Relaxed structures: Im-3m Na(110) on Cmcm Nb2B3(111)

11 cells of Na(110) on 3 of Nb2B3(111), with [1-1-2] along [11-2]; the film is strained by +3.3% and −4.9% in the plane and −0.2% along its normal. The learned potential PET-MAD placed the film on the substrate, for up to three pairs of terminations. DFT then relaxed up to 6 Å on each side of the interface, with the rest of the substrate held and the rest of the film rigid, and the same atoms of each slab alone.

The interface (B108Na44Nb72), relaxed in r2SCAN+rVV10:
224
Lattice="3.3456 9.804 0 -13.6348 0 0 0 0 38.4" pbc="T T F"
B -11.554 2.12 7.268
B -7.009 2.12 7.268
B -2.464 2.12 7.268
Nb -9.326 2.944 7.449
Nb -4.781 2.944 7.449
Nb -0.236 2.944 7.449
B -11.557 3.799 7.474
B -7.012 3.799 7.474
B -2.467 3.799 7.474
B -12.678 0.997 7.968
B -8.133 0.997 7.968
B -3.588 0.997 7.968
B -9.286 9.089 8.066
B -4.741 9.089 8.066
B -0.196 9.089 8.066
Nb -10.408 0.219 8.199
Nb -5.863 0.219 8.199
Nb -1.318 0.219 8.199
B -8.115 4.74 8.483
B -3.57 4.74 8.483
B 0.975 4.74 8.483
Nb -10.385 5.405 8.716
Nb -5.84 5.405 8.716
Nb -1.295 5.405 8.716
Nb -8.119 7.284 8.926
Nb -3.574 7.284 8.926
Nb 0.971 7.284 8.926
B -10.404 7.996 8.859
B -5.859 7.996 8.859
B -1.314 7.996 8.859
B -9.183 1.829 9.448
B -4.638 1.829 9.448
B -0.093 1.829 9.448
Nb -11.474 2.704 9.587
Nb -6.929 2.704 9.587
Nb -2.384 2.704 9.587
B -9.187 3.63 9.64
B -4.643 3.63 9.64
B -0.097 3.63 9.64
B -6.921 8.803 10.229
B -2.376 8.803 10.229
B 2.169 8.803 10.229
Nb -9.202 9.723 10.363
Nb -4.657 9.723 10.363
Nb -0.112 9.723 10.363
B -10.271 0.797 10.456
B -5.726 0.797 10.456
B -1.181 0.797 10.456
B -10.27 4.446 10.854
B -5.725 4.446 10.854
B -1.18 4.446 10.854
Nb -7.987 5.181 10.941
Nb -3.442 5.181 10.941
Nb 1.102 5.181 10.941
Nb -10.259 7.001 11.142
Nb -5.714 7.001 11.142
Nb -1.169 7.001 11.142
B -7.995 7.728 11.228
B -3.45 7.728 11.228
B 1.095 7.728 11.228
B -11.342 1.565 11.691
B -6.797 1.565 11.691
B -2.252 1.565 11.691
Nb -9.067 2.448 11.79
Nb -4.522 2.448 11.79
Nb 0.023 2.448 11.79
B -11.341 3.36 11.892
B -6.796 3.36 11.892
B -2.251 3.36 11.892
B -9.064 8.552 12.484
B -4.519 8.552 12.484
B 0.026 8.552 12.484
Nb -6.785 9.454 12.594
Nb -2.241 9.454 12.594
Nb 2.304 9.454 12.594
B -12.403 0.542 12.698
B -7.859 0.542 12.698
B -3.314 0.542 12.698
B -7.859 4.18 13.121
B -3.314 4.18 13.121
B 1.231 4.18 13.121
Nb -10.131 4.902 13.206
Nb -5.586 4.902 13.206
Nb -1.041 4.902 13.206
Nb -7.859 6.74 13.42
Nb -3.314 6.74 13.42
Nb 1.231 6.74 13.42
B -10.131 7.462 13.504
B -5.586 7.462 13.504
B -1.041 7.462 13.504
B -8.932 1.295 13.928
B -4.387 1.295 13.928
B 0.158 1.295 13.928
Nb -11.204 2.188 14.031
Nb -6.659 2.188 14.031
Nb -2.114 2.188 14.031
B -8.932 3.092 14.137
B -4.387 3.092 14.137
B 0.158 3.092 14.137
B -6.659 8.287 14.742
B -2.114 8.287 14.742
B 2.431 8.287 14.742
Nb -8.932 9.199 14.838
Nb -4.388 9.198 14.837
Nb 0.157 9.198 14.836
B -10.011 0.274 14.957
B -5.467 0.273 14.955
B -0.921 0.274 14.955
B -10.005 3.906 15.371
B -5.46 3.907 15.37
B -0.915 3.907 15.37
Nb -3.181 4.644 15.449
Nb -7.726 4.644 15.45
Nb 1.365 4.643 15.45
Nb -10.002 6.466 15.658
Nb -5.457 6.467 15.658
Nb -0.912 6.466 15.657
B -7.738 7.204 15.746
B -3.193 7.204 15.745
B 1.352 7.204 15.745
B -11.078 1.029 16.203
B -6.535 1.028 16.199
B -1.989 1.029 16.198
Nb -8.808 1.921 16.304
Nb -4.265 1.921 16.299
Nb 0.28 1.922 16.301
B -11.082 2.821 16.41
B -6.538 2.823 16.405
B -1.993 2.823 16.405
B -8.814 8.028 17.001
B -4.269 8.028 17.001
B 0.276 8.026 16.999
Nb -6.529 8.925 17.093
Nb -1.983 8.924 17.092
Nb 2.561 8.924 17.089
B -12.17 0.021 17.215
B -7.625 0.019 17.216
B -3.08 0.02 17.21
B -12.171 3.64 17.634
B -7.624 3.64 17.633
B -3.081 3.64 17.628
Nb -9.883 4.406 17.69
Nb -5.339 4.408 17.688
Nb -0.793 4.408 17.689
Nb -7.618 6.177 17.896
Nb -3.071 6.177 17.896
Nb 1.475 6.174 17.896
B -9.909 6.93 18.002
B -5.365 6.932 17.999
B -0.818 6.929 18.001
Nb -10.942 1.678 18.537
Nb -6.395 1.679 18.516
Nb -1.854 1.681 18.522
B -13.224 0.776 18.564
B -8.673 0.775 18.584
B -4.132 0.774 18.563
B -8.675 2.549 18.791
B -4.134 2.552 18.776
B 0.407 2.556 18.778
Nb -8.715 8.602 19.249
Nb 0.379 8.602 19.244
Nb -4.166 8.595 19.253
B -10.975 7.788 19.397
B -6.434 7.796 19.411
B -1.882 7.79 19.404
B -6.435 9.538 19.424
B -1.888 9.536 19.431
B 2.65 9.534 19.415
B -9.789 3.477 19.838
B -5.248 3.465 19.841
B -0.713 3.476 19.846
Nb -12.053 4.194 19.926
Nb -7.506 4.194 19.925
Nb -2.97 4.202 19.918
Nb -9.793 5.928 20.129
Nb -5.254 5.93 20.116
Nb -0.693 5.926 20.127
B -7.536 6.628 20.206
B -2.982 6.627 20.205
B 1.563 6.622 20.207
Na -3.627 1.328 21.221
Na -12.937 1.374 21.225
Na -7.849 1.268 21.302
Na -1.663 8.432 21.994
Na 2.502 8.518 21.952
Na -6.713 8.666 21.974
Na -10.143 3.178 22.451
Na -5.432 3.507 22.509
Na -1.216 3.611 22.547
Na -7.916 5.877 22.815
Na -3.685 6.326 22.84
Na 1.238 5.849 22.904
Na -6.211 0.047 25.139
Na 0.586 2.297 25.236
Na -9.317 8.432 25.174
Na 0.705 9.002 25.202
Na -9.626 1.04 25.302
Na -3.2 2.748 25.308
Na -1.555 6.069 25.387
Na -6.758 3.699 25.499
Na -10.171 4.955 25.519
Na -5.797 7.155 25.466
Na -1.117 0.626 28.28
Na -4.532 1.517 28.28
Na -7.946 2.408 28.28
Na -11.36 3.3 28.28
Na -1.14 4.191 28.28
Na -4.554 5.082 28.28
Na -7.969 5.974 28.28
Na 2.251 6.865 28.28
Na -1.163 7.756 28.28
Na -4.577 8.647 28.28
Na -7.992 9.539 28.28
Na -6.227 0.184 31.228
Na -9.642 1.075 31.228
Na 0.579 1.967 31.228
Na -2.836 2.858 31.228
Na -6.25 3.749 31.228
Na -9.665 4.641 31.228
Na 0.556 5.532 31.228
Na -2.859 6.423 31.228
Na -6.273 7.314 31.228
Na -9.687 8.206 31.228
Na 0.533 9.097 31.228

The strained slab of Im-3m Na(110) alone (Na44), relaxed in r2SCAN+rVV10:
44
Lattice="3.3456 9.804 0 -13.6348 0 0 0 0 22.4" pbc="T T F"
Na -1.1 0.633 6.833
Na -4.513 1.52 6.83
Na -7.926 2.406 6.826
Na -11.337 3.31 6.826
Na -1.114 4.199 6.84
Na -4.526 5.08 6.825
Na -7.943 5.988 6.828
Na 2.271 6.874 6.828
Na -1.145 7.762 6.836
Na -4.56 8.641 6.814
Na -7.971 9.545 6.826
Na -6.217 0.176 9.711
Na -9.629 1.094 9.71
Na 0.592 1.97 9.711
Na -2.817 2.844 9.717
Na -6.224 3.757 9.704
Na -9.635 4.643 9.714
Na 0.587 5.533 9.717
Na -2.838 6.409 9.711
Na -6.25 7.333 9.711
Na -9.664 8.206 9.708
Na 0.552 9.089 9.713
Na -1.091 0.629 12.638
Na -4.506 1.52 12.638
Na -7.92 2.411 12.638
Na -11.334 3.302 12.638
Na -1.114 4.194 12.638
Na -4.529 5.085 12.638
Na -7.943 5.976 12.638
Na 2.277 6.867 12.638
Na -1.137 7.759 12.638
Na -4.551 8.65 12.638
Na -7.966 9.541 12.638
Na -6.201 0.187 15.586
Na -9.616 1.078 15.586
Na 0.605 1.969 15.586
Na -2.81 2.861 15.586
Na -6.224 3.752 15.586
Na -9.639 4.643 15.586
Na 0.582 5.535 15.586
Na -2.833 6.426 15.586
Na -6.247 7.317 15.586
Na -9.661 8.208 15.586
Na 0.559 9.1 15.586

The interface (B108Na44Nb72), relaxed in r2SCAN+rVV10:
224
Lattice="3.3456 9.804 0 -13.6348 0 0 0 0 38.4" pbc="T T F"
B -9.288 9.119 7.389
B -4.743 9.119 7.389
B -0.198 9.119 7.389
Nb -10.411 0.158 7.561
Nb -5.866 0.158 7.561
Nb -1.321 0.158 7.561
B -12.638 1.003 7.563
B -8.093 1.003 7.563
B -3.548 1.003 7.563
B -8.101 4.772 7.979
B -3.557 4.772 7.979
B 0.988 4.772 7.979
Nb -10.393 5.418 8.015
Nb -5.848 5.418 8.015
Nb -1.303 5.418 8.015
B -10.391 7.975 8.149
B -5.846 7.975 8.149
B -1.301 7.975 8.149
Nb -8.108 7.266 8.256
Nb -3.563 7.266 8.256
Nb 0.982 7.266 8.256
B -9.203 1.873 8.574
B -4.658 1.873 8.574
B -0.113 1.873 8.574
B -9.202 3.643 8.795
B -4.657 3.643 8.795
B -0.112 3.643 8.795
Nb -11.478 2.699 8.857
Nb -6.933 2.699 8.857
Nb -2.388 2.699 8.857
B -6.917 8.809 9.542
B -2.372 8.809 9.542
B 2.173 8.809 9.542
Nb -9.203 9.717 9.697
Nb -4.658 9.717 9.697
Nb -0.113 9.717 9.697
B -10.254 0.809 9.756
B -5.709 0.809 9.756
B -1.164 0.809 9.756
B -10.258 4.442 10.144
B -5.713 4.442 10.144
B -1.168 4.442 10.144
Nb -7.989 5.187 10.274
Nb -3.444 5.187 10.274
Nb 1.101 5.187 10.274
Nb -10.261 6.99 10.445
Nb -5.716 6.99 10.445
Nb -1.171 6.99 10.445
B -7.996 7.73 10.541
B -3.451 7.73 10.541
B 1.094 7.73 10.541
B -11.346 1.573 10.972
B -6.801 1.573 10.972
B -2.256 1.573 10.972
Nb -9.07 2.454 11.059
Nb -4.525 2.454 11.059
Nb 0.02 2.454 11.059
B -11.344 3.361 11.167
B -6.799 3.361 11.167
B -2.254 3.361 11.167
B -9.069 8.551 11.795
B -4.524 8.551 11.795
B 0.021 8.551 11.795
Nb -6.793 9.462 11.901
Nb -2.248 9.462 11.901
Nb 2.297 9.462 11.901
B -12.412 0.541 12.005
B -7.867 0.541 12.005
B -3.322 0.541 12.005
B -7.864 4.166 12.418
B -3.319 4.166 12.418
B 1.226 4.166 12.418
Nb -10.131 4.902 12.502
Nb -5.586 4.902 12.502
Nb -1.041 4.902 12.502
Nb -7.859 6.74 12.717
Nb -3.314 6.74 12.717
Nb 1.231 6.74 12.717
B -10.131 7.462 12.801
B -5.586 7.462 12.801
B -1.041 7.462 12.801
B -8.932 1.295 13.225
B -4.387 1.295 13.225
B 0.158 1.295 13.225
Nb -11.204 2.188 13.329
Nb -6.659 2.188 13.329
Nb -2.114 2.188 13.329
B -8.932 3.092 13.434
B -4.387 3.092 13.434
B 0.158 3.092 13.434
B -6.659 8.287 14.039
B -2.114 8.287 14.039
B 2.431 8.287 14.039
Nb -8.932 9.192 14.144
Nb -4.387 9.192 14.144
Nb 0.158 9.192 14.144
B -10.005 0.28 14.248
B -5.46 0.28 14.248
B -0.915 0.28 14.248
B -10.005 3.917 14.672
B -5.46 3.917 14.672
B -0.915 3.917 14.672
Nb -7.732 4.639 14.756
Nb -3.187 4.639 14.756
Nb 1.357 4.639 14.756
Nb -10.005 6.463 14.957
Nb -5.458 6.465 14.957
Nb -0.914 6.464 14.958
B -7.743 7.203 15.046
B 1.347 7.201 15.05
B -3.198 7.203 15.05
B -11.082 1.029 15.47
B -6.538 1.026 15.473
B -1.993 1.029 15.47
Nb -8.811 1.915 15.567
Nb -4.268 1.919 15.566
Nb 0.278 1.92 15.566
B -11.083 2.825 15.674
B -6.537 2.822 15.673
B -1.994 2.825 15.674
B -8.813 8.017 16.302
B -4.267 8.017 16.313
B 0.277 8.016 16.302
Nb -6.528 8.91 16.405
Nb -1.985 8.911 16.406
Nb 2.56 8.914 16.401
B -12.158 0.004 16.503
B -3.069 0.003 16.503
B -4.267 9.801 16.512
B -12.158 3.641 16.931
B -7.614 3.634 16.92
B -3.071 3.641 16.927
Nb -9.885 4.382 17.031
Nb -5.342 4.386 17.027
Nb -0.799 4.387 17.03
Nb -7.618 6.188 17.184
Nb -3.071 6.192 17.194
Nb 1.476 6.192 17.196
B -9.905 6.94 17.321
B -5.362 6.936 17.326
B -0.814 6.938 17.323
B -13.251 0.768 17.722
B -8.705 0.759 17.729
B -4.16 0.762 17.721
Nb -10.949 1.657 17.787
Nb -6.403 1.655 17.799
Nb -1.86 1.661 17.795
B -8.694 2.547 17.918
B -4.156 2.555 17.926
B 0.391 2.557 17.925
Nb -4.137 8.648 18.646
Nb -8.68 8.658 18.61
Nb 0.42 8.654 18.608
B -6.425 7.745 18.675
B -1.867 7.746 18.684
B -10.96 7.751 18.669
B -6.428 9.508 18.899
B -1.869 9.501 18.902
B 2.673 9.516 18.875
Nb -12.061 4.104 19.235
Nb -7.514 4.095 19.207
Nb -2.98 4.107 19.233
B -5.239 3.425 19.409
B -0.694 3.432 19.408
Nb -9.775 5.907 19.429
Nb -5.247 5.896 19.432
Nb -0.687 5.901 19.429
B -9.774 3.469 19.508
B -7.538 6.599 19.471
B -2.972 6.608 19.489
B 1.576 6.627 19.517
B -1.776 0.549 19.935
B -10.872 0.573 19.941
B -6.314 0.55 19.939
Nb -13.138 1.436 19.931
Nb -8.6 1.431 19.931
Nb -4.045 1.427 19.925
B -6.322 2.25 20.136
B -1.781 2.249 20.111
B -10.868 2.267 20.101
Na -10.54 8.386 21.365
Na -6.799 8.229 21.457
Na -0.869 8.392 21.48
Na -1.107 3.996 22.04
Na -4.972 3.729 22.091
Na -3.57 6.896 22.067
Na -8.5 4.32 22.151
Na 1.733 5.527 22.152
Na -6.739 0.796 22.54
Na -1.968 1.024 22.55
Na -11.186 1.688 22.596
Na -6.232 6.101 24.882
Na -9.678 6.901 24.897
Na 0.446 7.665 24.961
Na -6.262 9.618 25.137
Na -13.309 0.547 25.197
Na -2.945 4.984 25.167
Na -3.352 1.497 25.349
Na -9.874 3.422 25.349
Na 0.393 4.044 25.259
Na -2.902 8.569 25.327
Na -6.58 2.622 25.382
Na -4.702 0.184 28.106
Na -8.117 1.075 28.106
Na -11.531 1.967 28.106
Na -1.311 2.858 28.106
Na -4.725 3.749 28.106
Na -8.139 4.641 28.106
Na -11.554 5.532 28.106
Na -1.334 6.423 28.106
Na -4.748 7.314 28.106
Na -8.162 8.206 28.106
Na 2.058 9.097 28.106
Na -13.226 0.634 31.054
Na -3.006 1.525 31.054
Na -6.421 2.416 31.054
Na -9.835 3.308 31.054
Na 0.385 4.199 31.054
Na -3.029 5.09 31.054
Na -6.444 5.981 31.054
Na -9.858 6.873 31.054
Na 0.362 7.764 31.054
Na -3.052 8.655 31.054
Na -6.466 9.546 31.054

The interface (B108Na44Nb72), relaxed in r2SCAN+rVV10:
224
Lattice="3.3456 9.804 0 -13.6348 0 0 0 0 38.4" pbc="T T F"
B -8.088 4.784 7.374
B -3.543 4.784 7.374
B 1.002 4.784 7.374
Nb -10.368 5.443 7.43
Nb -5.823 5.443 7.43
Nb -1.278 5.443 7.43
Nb -8.107 7.242 7.635
Nb -3.562 7.242 7.635
Nb 0.983 7.242 7.635
B -10.375 7.898 7.722
B -5.83 7.898 7.722
B -1.285 7.898 7.722
B -9.194 3.589 8.118
B -4.649 3.589 8.118
B -0.104 3.589 8.118
B -9.143 1.854 8.17
B -4.599 1.854 8.17
B -0.054 1.854 8.17
Nb -11.476 2.752 8.315
Nb -6.931 2.752 8.315
Nb -2.386 2.752 8.315
B -6.928 8.832 8.78
B -2.383 8.832 8.78
B 2.162 8.832 8.78
B -10.279 0.81 8.947
B -5.734 0.81 8.947
B -1.19 0.81 8.947
Nb -9.206 9.734 9.055
Nb -4.661 9.734 9.055
Nb -0.116 9.734 9.055
B -10.259 4.448 9.547
B -5.714 4.448 9.547
B -1.169 4.448 9.547
Nb -7.992 5.194 9.668
Nb -3.447 5.194 9.668
Nb 1.098 5.194 9.668
Nb -10.267 6.977 9.866
Nb -5.722 6.977 9.866
Nb -1.177 6.977 9.866
B -7.988 7.742 9.916
B -3.443 7.742 9.916
B 1.102 7.742 9.916
B -11.325 1.564 10.349
B -6.78 1.564 10.349
B -2.236 1.564 10.349
Nb -9.071 2.452 10.476
Nb -4.526 2.452 10.476
Nb 0.019 2.452 10.476
B -11.34 3.357 10.561
B -6.795 3.357 10.561
B -2.25 3.357 10.561
B -9.073 8.559 11.155
B -4.528 8.559 11.155
B 0.017 8.559 11.155
Nb -6.796 9.466 11.254
Nb -2.252 9.466 11.254
Nb 2.293 9.466 11.254
B -12.414 0.541 11.363
B -7.869 0.541 11.363
B -3.324 0.541 11.363
B -7.871 4.168 11.807
B -3.326 4.168 11.807
B 1.219 4.168 11.807
Nb -10.143 4.91 11.897
Nb -5.598 4.91 11.897
Nb -1.053 4.91 11.897
Nb -7.871 6.744 12.103
Nb -3.326 6.744 12.103
Nb 1.219 6.744 12.103
B -10.142 7.483 12.187
B -5.597 7.483 12.187
B -1.053 7.483 12.187
B -8.932 1.295 12.609
B -4.387 1.295 12.609
B 0.158 1.295 12.609
Nb -11.204 2.188 12.713
Nb -6.659 2.188 12.713
Nb -2.114 2.188 12.713
B -8.932 3.092 12.818
B -4.387 3.092 12.818
B 0.158 3.092 12.818
B -6.659 8.287 13.423
B -2.114 8.287 13.423
B 2.431 8.287 13.423
Nb -8.932 9.192 13.529
Nb -4.387 9.192 13.529
Nb 0.158 9.192 13.529
B -10.005 0.28 13.633
B -5.46 0.28 13.633
B -0.915 0.28 13.633
B -10.005 3.917 14.057
B -5.46 3.917 14.057
B -0.915 3.917 14.057
Nb -7.732 4.639 14.141
Nb -3.187 4.639 14.141
Nb 1.357 4.639 14.141
Nb -10.005 6.477 14.355
Nb -5.46 6.477 14.355
Nb -0.915 6.477 14.355
B -7.732 7.199 14.439
B -3.188 7.199 14.439
B 1.357 7.199 14.439
B -11.077 1.042 14.86
B -6.532 1.04 14.86
B -1.988 1.04 14.857
Nb -8.803 1.928 14.954
Nb -4.258 1.929 14.953
Nb 0.287 1.929 14.952
B -11.078 2.827 15.073
B -6.534 2.826 15.072
B -1.99 2.828 15.068
B -8.807 8.028 15.661
B -4.262 8.027 15.664
B 0.283 8.027 15.662
Nb -6.528 8.928 15.764
Nb -1.985 8.928 15.764
Nb 2.561 8.927 15.764
B -12.156 0.021 15.866
B -7.613 0.019 15.871
B -3.068 0.019 15.868
B -12.156 3.643 16.327
B -7.612 3.637 16.324
B -3.066 3.642 16.327
Nb -9.885 4.38 16.41
Nb -5.341 4.38 16.405
Nb -0.795 4.381 16.403
Nb -7.613 6.202 16.619
Nb -3.068 6.203 16.619
Nb 1.478 6.203 16.618
B -9.887 6.939 16.706
B -5.343 6.938 16.705
B -0.799 6.941 16.699
B -13.229 0.784 17.107
B -8.682 0.783 17.119
B -4.139 0.782 17.114
Nb -10.946 1.669 17.2
Nb -6.402 1.667 17.197
Nb -1.861 1.667 17.182
B -8.696 2.579 17.328
B -4.153 2.58 17.321
B 0.394 2.583 17.317
B -10.972 7.767 17.914
B -6.425 7.769 17.905
B -1.878 7.766 17.904
Nb -8.682 8.678 17.967
Nb -4.135 8.673 17.982
Nb 0.411 8.671 17.978
B -1.89 9.549 18.121
B -6.435 9.554 18.12
B 2.654 9.552 18.116
Nb -12.036 4.105 18.632
Nb -7.489 4.112 18.621
Nb -2.953 4.109 18.632
B -5.214 3.406 18.741
B -9.749 3.417 18.769
B -0.666 3.424 18.758
Nb -9.789 5.972 18.846
Nb -5.24 5.974 18.841
Nb -0.688 5.972 18.828
B 1.584 6.602 19.133
B -2.957 6.546 19.188
B -7.511 6.556 19.177
Nb -13.123 1.37 19.334
Nb -4.024 1.367 19.35
Nb -8.565 1.361 19.363
B -1.742 0.563 19.537
B -6.297 2.275 19.537
B -1.755 2.289 19.494
B -6.289 0.543 19.557
B -10.83 0.561 19.578
B -10.842 2.291 19.555
B -8.596 7.568 20.079
B -4.04 7.557 20.103
B 0.505 7.574 20.123
Nb -6.333 8.401 20.113
Nb -1.774 8.394 20.114
Nb 2.771 8.427 20.131
B -8.591 9.252 20.32
B 0.493 9.275 20.311
B -4.042 9.243 20.355
Na -5.424 4.049 21.426
Na -9.106 4.014 21.471
Na -2.044 5.303 21.647
Na 1.485 5.409 21.611
Na -1.87 1.657 22.038
Na -5.672 0.894 22.212
Na -11.844 1.499 22.173
Na -8.833 0.611 22.593
Na -4.564 7.242 22.636
Na -8.666 7.675 22.644
Na 0.479 8.339 22.757
Na -0.222 3.588 24.962
Na -0.258 0.063 25.128
Na -3.686 4.544 25.079
Na -7.09 5.623 25.1
Na -10.421 2.925 25.185
Na -10.735 6.363 25.163
Na -3.689 0.993 25.339
Na -7.044 2.203 25.285
Na -0.602 6.994 25.392
Na -3.613 8.476 25.444
Na -7.08 9.159 25.408
Na -8.8 0.634 28.153
Na -12.214 1.525 28.153
Na -1.994 2.416 28.153
Na -5.409 3.308 28.153
Na -8.823 4.199 28.153
Na 1.397 5.09 28.153
Na -2.017 5.981 28.153
Na -5.431 6.873 28.153
Na -8.846 7.764 28.153
Na 1.374 8.655 28.153
Na -2.04 9.546 28.153
Na -0.275 0.192 31.101
Na -3.69 1.083 31.101
Na -7.104 1.975 31.101
Na -10.518 2.866 31.101
Na -0.298 3.757 31.101
Na -3.713 4.648 31.101
Na -7.127 5.54 31.101
Na -10.541 6.431 31.101
Na -0.321 7.322 31.101
Na -3.736 8.213 31.101
Na -7.15 9.105 31.101
